Relaxed structures from a DFT study of these cases:
- Hf in place of one Si atom in the top plane of the Ru/Si-terminated CsCl-type RuSi(110) surface
- Hf in place of one Si atom 2.1 Å below the Ru/Si-terminated CsCl-type RuSi(110) surface
- Hf in place of one Si atom 4.2 Å below the Ru/Si-terminated CsCl-type RuSi(110) surface

They can include metastable forms, forms that only their symmetry keeps from distorting, and reference structures, such as a clean host or a free molecule. Many lattices were held, and may come from another functional. Learned potentials proposed many of the starting structures, and made any amorphous part.

A slab (1 Hf, 36 Ru and 35 Si atoms), relaxed in rev-vdW-DF2 with the first 24 atoms held:
72
Lattice="8.7915 0 0 -2.9305 8.2887 0 0 0 23.9" pbc="T T F"
Ru 4.396 0 5.5
Si 1.954 0.691 5.5
Ru -0.488 1.381 5.5
Si 5.861 2.072 5.5
Ru 3.419 2.763 5.5
Si 0.977 3.454 5.5
Ru -1.465 4.144 5.5
Si 4.884 4.835 5.5
Ru 2.442 5.526 5.5
Si 0 6.216 5.5
Ru -2.442 6.907 5.5
Si 3.907 7.598 5.5
Si 0 0 7.572
Ru 6.349 0.691 7.572
Si 3.907 1.381 7.572
Ru 1.465 2.072 7.572
Si -0.977 2.763 7.572
Ru 5.373 3.454 7.572
Si 2.93 4.144 7.572
Ru 0.488 4.835 7.572
Si -1.954 5.526 7.572
Ru 4.396 6.216 7.572
Si 1.954 6.907 7.572
Ru -0.489 7.598 7.572
Ru 4.396 0 9.63
Si 1.95 0.689 9.648
Ru -0.478 1.384 9.623
Si 5.866 2.066 9.644
Ru 3.409 2.758 9.629
Si 0.977 3.449 9.646
Ru -1.465 4.144 9.617
Si 4.884 4.839 9.646
Ru 2.452 5.531 9.629
Si -0.005 6.223 9.644
Ru 6.339 6.904 9.624
Si 3.911 7.6 9.648
Si 0 0 11.75
Ru 6.375 0.696 11.685
Si 3.906 1.382 11.724
Ru 1.452 2.069 11.719
Si 7.809 2.77 11.716
Ru 5.365 3.452 11.672
Si 2.93 4.144 11.715
Ru 0.495 4.837 11.672
Si -1.948 5.519 11.716
Ru 4.408 6.22 11.719
Si 1.955 6.906 11.724
Ru -0.514 7.593 11.685
Ru 4.396 0 13.662
Ru 3.439 2.764 13.713
Ru -1.465 4.144 13.687
Ru 2.422 5.523 13.712
Ru 8.28 1.383 13.765
Si 5.852 2.077 13.824
Si 0.967 3.48 13.805
Si 4.894 4.808 13.805
Si 0.009 6.212 13.823
Ru -2.42 6.905 13.765
Si 1.954 0.693 13.893
Si 3.906 7.595 13.893
Ru 6.197 0.691 15.783
Ru 1.502 2.194 15.759
Ru 5.423 3.471 15.761
Ru 0.439 4.818 15.761
Ru 4.359 6.095 15.76
Ru -0.337 7.598 15.782
Si 3.851 1.504 15.949
Si 2.009 6.786 15.948
Si 7.792 2.713 16.021
Si -1.931 5.576 16.021
Hf 0 0 16.133
Si 2.93 4.144 16.059

A slab (1 Hf, 36 Ru and 35 Si atoms), relaxed in rev-vdW-DF2 with the first 24 atoms held:
72
Lattice="8.7915 0 0 -2.9305 8.2887 0 0 0 23.9" pbc="T T F"
Ru 4.396 0 5.5
Si 1.954 0.691 5.5
Ru -0.488 1.381 5.5
Si 5.861 2.072 5.5
Ru 3.419 2.763 5.5
Si 0.977 3.454 5.5
Ru -1.465 4.144 5.5
Si 4.884 4.835 5.5
Ru 2.442 5.526 5.5
Si 0 6.216 5.5
Ru -2.442 6.907 5.5
Si 3.907 7.598 5.5
Si 0 0 7.572
Ru 6.349 0.691 7.572
Si 3.907 1.381 7.572
Ru 1.465 2.072 7.572
Si -0.977 2.763 7.572
Ru 5.373 3.454 7.572
Si 2.93 4.144 7.572
Ru 0.488 4.835 7.572
Si -1.954 5.526 7.572
Ru 4.396 6.216 7.572
Si 1.954 6.907 7.572
Ru -0.489 7.598 7.572
Ru 4.393 0 9.628
Si 1.954 0.691 9.643
Ru -0.485 1.381 9.628
Si 5.858 2.066 9.648
Ru 3.419 2.763 9.633
Si 0.972 3.468 9.632
Ru 7.322 4.142 9.629
Si 4.884 4.835 9.647
Ru 2.446 5.528 9.629
Si 0.005 6.202 9.632
Ru -2.443 6.908 9.633
Si 3.91 7.604 9.648
Ru 6.349 0.692 11.683
Ru 1.449 2.113 11.653
Si 7.805 2.769 11.734
Ru 5.37 3.452 11.698
Si 2.927 4.158 11.732
Ru 0.488 4.835 11.7
Si 6.841 5.511 11.732
Ru 4.398 6.22 11.697
Si 1.963 6.9 11.734
Ru -0.472 7.557 11.652
Si 0.008 0.004 11.755
Si 3.9 1.377 11.755
Ru -1.463 4.141 13.749
Ru 2.44 5.527 13.749
Ru 8.205 1.394 13.765
Ru 3.466 2.838 13.763
Ru 6.303 6.83 13.762
Ru 1.563 8.273 13.765
Hf 1.954 0.69 13.873
Si 5.842 2.093 13.884
Si 0.975 3.441 13.88
Si 4.884 4.834 13.873
Si 0.001 6.227 13.88
Si 3.926 7.575 13.884
Ru 6.349 0.69 15.83
Ru 5.357 3.454 15.82
Ru 0.488 4.834 15.798
Ru 4.411 6.215 15.82
Ru 1.431 2.143 15.928
Ru -0.454 7.526 15.928
Si 0.022 0.007 15.974
Si 3.885 1.374 15.974
Si 7.781 2.793 16.007
Si 2.928 4.183 16.012
Si 6.84 5.486 16.012
Si 1.987 6.876 16.006

A slab (1 Hf, 36 Ru and 35 Si atoms), relaxed in rev-vdW-DF2 with the first 24 atoms held:
72
Lattice="8.7915 0 0 -2.9305 8.2887 0 0 0 23.9" pbc="T T F"
Ru 4.396 0 5.5
Si 1.954 0.691 5.5
Ru -0.488 1.381 5.5
Si 5.861 2.072 5.5
Ru 3.419 2.763 5.5
Si 0.977 3.454 5.5
Ru -1.465 4.144 5.5
Si 4.884 4.835 5.5
Ru 2.442 5.526 5.5
Si 0 6.216 5.5
Ru -2.442 6.907 5.5
Si 3.907 7.598 5.5
Si 0 0 7.572
Ru 6.349 0.691 7.572
Si 3.907 1.381 7.572
Ru 1.465 2.072 7.572
Si -0.977 2.763 7.572
Ru 5.373 3.454 7.572
Si 2.93 4.144 7.572
Ru 0.488 4.835 7.572
Si -1.954 5.526 7.572
Ru 4.396 6.216 7.572
Si 1.954 6.907 7.572
Ru -0.489 7.598 7.572
Ru 4.396 0 9.645
Ru -0.485 1.383 9.634
Ru 3.431 2.721 9.589
Ru -1.465 4.144 9.632
Ru 2.429 5.568 9.589
Ru 6.346 6.905 9.634
Si 1.954 0.678 9.653
Si 5.872 2.065 9.654
Si 0.979 3.457 9.665
Si 4.881 4.832 9.665
Si -0.011 6.224 9.654
Si 3.907 7.611 9.653
Ru 6.347 0.691 11.714
Ru 1.418 2.003 11.729
Ru 5.458 3.434 11.727
Ru 0.403 4.856 11.726
Ru 4.442 6.286 11.729
Ru -0.486 7.599 11.714
Si 0 0.001 11.756
Si 3.909 1.384 11.762
Si -0.961 2.748 11.76
Hf 2.93 4.145 11.775
Si 6.822 5.542 11.76
Si 1.951 6.906 11.762
Ru 4.396 0 13.749
Ru 8.294 1.379 13.774
Ru -1.465 4.145 13.78
Ru -2.434 6.912 13.775
Si 1.95 0.676 13.891
Si 5.873 2.066 13.893
Ru 3.441 2.697 13.873
Si 0.982 3.46 13.892
Si 4.878 4.83 13.892
Ru 2.419 5.593 13.873
Si -0.013 6.224 13.893
Si 3.91 7.614 13.891
Ru 6.342 0.687 15.828
Ru 1.446 2.065 15.825
Ru 5.384 3.459 15.832
Ru 0.476 4.831 15.833
Ru 4.415 6.225 15.826
Ru -0.481 7.603 15.827
Si 0 0 16.009
Si 3.913 1.363 16.044
Si 7.81 2.76 16.002
Si 2.93 4.145 16.018
Si -1.949 5.53 16.002
Si 1.948 6.927 16.044
